Relaxed structures: P42/nmc HfO2(001) on Fm-3m SrO(100)

1 cell of HfO2(001) on 1 of SrO(100), with [010] along [011]; the film is strained by +2.1% and +2.1% in the plane and −0.7% along its normal. The learned potential PET-MAD placed the film on the substrate, for up to three pairs of terminations. DFT then relaxed up to 6 Å on each side of the interface, with the rest of the substrate held and the rest of the film rigid, and the same atoms of each slab alone.

The interface (7 Hf, 21 O and 7 Sr atoms), relaxed in r2SCAN+rVV10:
35
Lattice="3.6408 0 0 0 3.6408 0 0 0 48" pbc="T T F"
Sr 3.64 0 6.697
O 1.819 1.816 6.768
O 3.639 0.001 9.248
Sr 1.821 1.822 9.247
Sr 0 0 11.828
O 1.82 1.82 11.828
O 0 0 14.403
Sr 1.82 1.82 14.403
Sr 0 0 16.977
O 1.82 1.82 16.977
O 3.64 0.003 19.548
Sr 1.82 1.824 19.55
Sr 3.637 0.007 22.091
O 1.823 1.822 22.093
O 1.802 3.636 23.945
Hf 1.813 1.841 24.69
O 3.633 1.562 25.517
O 1.81 2.941 26.569
Hf 0.001 2.606 27.457
O 3.538 0.808 28.385
O 1.731 2.605 29.066
Hf 1.919 0.786 30.033
O 0.099 0.786 31.049
O 1.921 2.606 31.574
Hf 0.1 2.605 32.591
O 0.101 0.785 33.607
O 1.919 2.605 34.132
Hf 1.919 0.786 35.148
O 0.099 0.789 36.134
O 1.921 2.606 36.767
Hf 0.097 2.595 37.738
O 0.122 0.776 38.679
O 1.956 2.595 39.459
Hf 1.955 0.775 40.351
O 0.135 0.777 41.26

The strained slab of P42/nmc HfO2(001) alone (7 Hf and 14 O atoms), relaxed in r2SCAN+rVV10:
21
Lattice="3.6408 0 0 0 3.6408 0 0 0 30.72" pbc="T T F"
O 1.498 3.506 6.652
Hf 1.499 1.743 7.52
O 3.32 1.473 8.369
O 1.504 2.912 9.348
Hf 3.305 2.607 10.246
O 3.42 0.814 11.177
O 1.731 2.617 11.885
Hf 1.924 0.797 12.856
O 0.103 0.798 13.872
O 1.926 2.617 14.396
Hf 0.105 2.616 15.413
O 0.106 0.797 16.43
O 1.923 2.617 16.954
Hf 1.924 0.797 17.97
O 0.104 0.8 18.956
O 1.926 2.617 19.59
Hf 0.102 2.606 20.561
O 0.127 0.788 21.501
O 1.961 2.607 22.282
Hf 1.96 0.787 23.174
O 0.14 0.789 24.083
